Relaxed surfaces of Nd2MgSe4 (Fd-3m)

Miller indices refer to the conventional cell with roughly a = 12.0 Å. A slab's termination, or an adsorbate's site, needn't be the most stable one. Unless it was free, the lattice is the bulk crystal's, which may come from another functional.

A (100) slab (8 Mg, 16 Nd and 32 Se atoms), relaxed in r2SCAN+rVV10 with the first 26 atoms held:
56
Lattice="8.4001 0 0 0 16.8003 0 0 0 27.3996" pbc="T T F"
Se 0 0.034 12.239
Se 4.2 0.034 12.191
Nd 2.1 2.1 12.215
Nd 6.3 2.1 12.215
Se 0 4.166 12.239
Se 4.2 4.166 12.191
Se 0 8.434 12.239
Se 4.2 8.434 12.191
Nd 2.1 10.5 12.215
Nd 6.3 10.5 12.215
Se 0 12.567 12.239
Se 4.2 12.567 12.191
Mg 4.2 6.3 13.7
Mg 4.2 14.7 13.7
Nd 0 0 15.185
Se 2.066 2.1 15.161
Se 6.334 2.1 15.161
Nd 0 4.2 15.185
Se 2.066 6.3 15.209
Se 6.334 6.3 15.209
Nd 0 8.4 15.185
Se 2.066 10.5 15.161
Se 6.334 10.5 15.161
Nd 0 12.6 15.185
Se 2.066 14.7 15.209
Se 6.334 14.7 15.209
Se 2.112 6.273 9.07
Se 6.288 6.273 9.07
Se 2.112 14.727 9.07
Se 6.288 14.727 9.07
Se 2.395 10.5 9.218
Se 6.005 10.5 9.218
Se 2.214 2.1 9.323
Se 6.186 2.1 9.323
Nd 4.2 0.048 9.354
Nd 4.2 4.152 9.354
Nd 4.2 8.079 9.384
Mg 0 10.5 9.371
Nd 4.2 12.922 9.384
Mg 0 6.088 10.509
Mg 0 14.912 10.509
Mg 4.2 2.1 16.758
Mg 4.2 10.5 16.877
Nd 2.246 6.162 18.026
Nd 6.154 6.162 18.026
Nd 2.246 14.839 18.026
Nd 6.154 14.839 18.026
Se 0 4.402 18.078
Se 0 16.598 18.078
Se 0 8.136 18.188
Mg 0 10.5 18.215
Se 0 12.864 18.188
Se 4.2 0.048 18.345
Se 4.2 4.152 18.345
Se 4.2 8.335 18.253
Se 4.2 12.666 18.253

A (111) slab (8 Mg, 16 Nd and 32 Se atoms), relaxed in r2SCAN+rVV10 with the first 22 atoms held:
56
Lattice="8.4001 0 0 0 14.5495 0 0 0 29.2374" pbc="T T F"
Se 2.1 1.212 12.863
Se 6.3 1.174 12.89
Se 0.034 4.869 12.89
Se 4.166 4.869 12.89
Se 2.1 8.448 12.89
Se 6.3 8.487 12.863
Se 4.234 12.144 12.89
Se 8.366 12.144 12.89
Mg 6.3 3.637 13.761
Mg 2.1 10.912 13.761
Nd 2.1 6.062 14.619
Nd 6.3 13.337 14.619
Mg 2.1 1.212 15.476
Mg 6.3 8.487 15.476
Se 2.1 3.676 16.347
Se 0.034 7.255 16.347
Se 4.166 7.255 16.347
Se 6.3 10.951 16.347
Se 4.234 14.53 16.347
Se 8.366 14.53 16.347
Se 6.3 3.637 16.375
Se 2.1 10.912 16.375
Nd 2.1 1.218 8.032
Se 0.05 2.363 9.392
Se 4.15 2.363 9.392
Se 6.3 6.072 9.443
Se 4.267 9.707 9.398
Se 8.333 9.707 9.398
Se 2.1 13.409 9.37
Se 2.1 5.992 9.604
Se 6.3 13.424 9.623
Mg 2.1 10.735 9.893
Mg 6.3 3.727 10.047
Nd 4.216 7.333 11.033
Nd 8.384 7.333 11.033
Nd 6.3 10.861 11.046
Nd 2.1 3.722 11.253
Nd 4.229 14.479 11.251
Nd 8.372 14.479 11.251
Nd 6.3 1.128 17.984
Nd 0.028 4.92 17.987
Nd 4.172 4.92 17.987
Nd 2.1 8.538 18.191
Nd 0.016 12.067 18.205
Nd 4.184 12.067 18.205
Mg 2.1 1.123 19.19
Mg 6.3 8.664 19.344
Se 2.1 5.975 19.615
Se 6.3 13.408 19.634
Se 4.25 2.487 19.846
Se 8.35 2.487 19.846
Se 0.067 9.692 19.839
Se 4.133 9.692 19.839
Se 2.1 13.327 19.794
Se 6.3 5.99 19.867
Nd 6.3 3.632 21.206

A (100) slab (4 Mg, 8 Nd and 16 Se atoms), relaxed in r2SCAN+rVV10 with the first 14 atoms held:
28
Lattice="8.4001 0 0 0 8.4001 0 0 0 25.9385" pbc="T T F"
Se 2.1 2.134 10.73
Se 2.1 6.266 10.73
Se 6.3 2.134 10.778
Nd 0 4.2 10.754
Nd 4.2 4.2 10.754
Se 6.3 6.266 10.778
Mg 2.1 0 12.239
Se 4.234 0 13.747
Se 8.366 0 13.747
Nd 6.3 2.1 13.724
Se 4.234 4.2 13.7
Se 8.366 4.2 13.7
Nd 6.3 6.3 13.724
Mg 2.1 4.2 15.209
Se 0.081 0 7.714
Se 4.119 0 7.714
Nd 2.1 2.054 7.871
Nd 2.1 6.346 7.871
Se 0.121 4.2 7.959
Se 4.079 4.2 7.959
Mg 6.3 0 8.994
Mg 6.3 4.2 16.34
Nd 0.196 0 16.524
Nd 4.004 0 16.524
Se 6.3 1.84 16.828
Se 2.1 2.111 16.807
Se 2.1 6.29 16.807
Se 6.3 6.56 16.828

A (310) slab (12 Mg, 24 Nd and 48 Se atoms), relaxed in r2SCAN+rVV10 with the first 28 atoms held:
84
Lattice="11.8796 0 0 0 18.7833 0 0 0 25.896" pbc="T T F"
Mg 10.395 0 11.547
Se 5.964 4.681 11.517
Nd 8.91 4.696 11.547
Mg 7.425 9.392 11.547
Nd 8.91 14.087 11.547
Se 11.856 14.072 11.517
Se 11.856 4.711 11.577
Se 5.964 14.103 11.577
Nd 0 7.513 12.486
Se 2.946 7.543 12.471
Se 8.934 7.483 12.501
Se 2.994 16.935 12.471
Nd 5.94 16.905 12.486
Se 8.886 16.875 12.501
Nd 2.97 0.939 13.425
Se 5.916 0.924 13.395
Mg 4.455 5.635 13.425
Se 0.024 10.316 13.395
Nd 2.97 10.331 13.425
Mg 1.485 15.027 13.425
Se 0.024 0.954 13.455
Se 5.916 10.346 13.455
Se 8.934 3.787 14.349
Se 8.886 13.178 14.349
Se 2.946 3.727 14.379
Nd 0 3.757 14.364
Se 2.994 13.118 14.379
Nd 5.94 13.148 14.364
Se 0.096 3.767 7.698
Se 5.844 13.158 7.698
Se 6.38 2.949 7.816
Se 11.439 12.341 7.816
Nd 9.239 2.959 8.01
Nd 8.58 12.35 8.01
Se 3.093 5.739 8.69
Se 2.847 15.13 8.69
Se 8.914 5.682 8.772
Se 8.906 15.074 8.772
Nd 5.941 5.639 8.868
Nd 11.878 15.031 8.868
Mg 11.488 5.924 8.989
Mg 6.332 15.316 8.989
Se 6.049 8.494 9.472
Se 11.77 17.885 9.472
Mg 1.734 3.742 9.635
Se 0.186 8.377 9.63
Mg 4.206 13.134 9.635
Se 5.754 17.768 9.63
Nd 3.203 8.356 9.779
Nd 2.737 17.748 9.779
Nd 5.978 1.814 10.504
Nd 11.841 11.206 10.504
Se 3.046 1.792 10.575
Se 8.945 1.901 10.572
Se 2.894 11.183 10.575
Se 8.874 11.293 10.572
Se 5.929 6.676 15.099
Se 0.011 16.068 15.099
Mg 7.274 2.053 15.303
Se 11.87 6.57 15.269
Mg 10.545 11.444 15.303
Se 5.949 15.961 15.269
Nd 8.908 6.744 15.485
Nd 8.911 16.136 15.485
Se 8.823 0.144 15.61
Se 8.997 9.536 15.61
Se 2.765 0.015 16.27
Nd 11.527 0.037 16.326
Se 3.175 9.407 16.27
Nd 6.293 9.429 16.326
Mg 2.067 7.16 16.584
Mg 3.873 16.552 16.584
Se 0.082 2.781 17.086
Nd 2.93 2.839 17.104
Nd 3.009 12.231 17.104
Se 5.857 12.172 17.086
Se 5.86 2.724 17.315
Se 0.08 12.116 17.315
Nd 5.723 5.498 17.666
Nd 0.217 14.89 17.666
Se 7.702 7.371 18.138
Se 10.118 16.763 18.138
Se 2.962 5.555 18.268
Se 2.978 14.947 18.268

A (210) slab (8 Mg, 16 Nd and 32 Se atoms), relaxed in r2SCAN+rVV10 with the first 21 atoms held:
56
Lattice="11.8796 0 0 -5.9398 13.2818 0 0 0 26.1881" pbc="T T F"
Se 8.934 0.032 11.745
Se 0.024 6.63 11.723
Nd 0 0 11.755
Nd 2.97 6.641 11.755
Se 5.916 6.652 11.787
Se -2.994 13.25 11.766
Mg 1.485 11.29 12.419
Se -0.024 2.646 13.051
Se 5.964 2.667 13.115
Nd 8.91 2.656 13.083
Se -2.994 9.329 13.073
Se 2.994 9.265 13.094
Nd 5.94 9.297 13.083
Mg -1.485 7.305 13.747
Se 2.994 5.345 14.401
Nd 5.94 5.313 14.412
Se 8.886 5.281 14.422
Se 5.964 11.943 14.38
Nd -2.97 11.954 14.412
Se -0.024 11.964 14.444
Mg 1.485 3.32 15.076
Se -1.84 10.37 7.545
Se 2.817 12.078 7.643
Nd 0.062 12.276 8.186
Se 5.992 1.622 9.066
Se 2.681 7.967 9.098
Mg 3.704 10.23 9.104
Nd 8.917 1.279 9.19
Se -0.105 1.365 9.203
Nd -0.161 8.36 9.212
Se -2.936 7.748 9.395
Nd -3.094 10.524 10.217
Se 9.093 3.885 10.44
Se 3.002 4.109 10.404
Se 5.867 10.637 10.433
Nd 0.214 3.866 10.549
Se -0.124 10.8 10.633
Mg 4.414 2.082 11.071
Mg 8.254 6.147 11.076
Se 3.092 1.39 15.344
Nd 2.661 8.056 15.634
Se 8.918 1.298 15.668
Se 5.689 8.026 15.744
Nd 5.952 1.415 15.911
Se -0.205 7.939 15.927
Mg 4.188 12.499 16.454
Nd 9.474 3.818 16.819
Mg 6.355 10.289 16.817
Se 6.599 4.006 17.024
Nd -0.128 10.722 16.981
Se -3.068 10.829 17.035
Se 2.714 10.482 17.118
Se 0.305 2.96 17.335
Nd 2.233 0.416 17.868
Se 5.144 0.033 18.297
Se 5.756 12.213 18.379
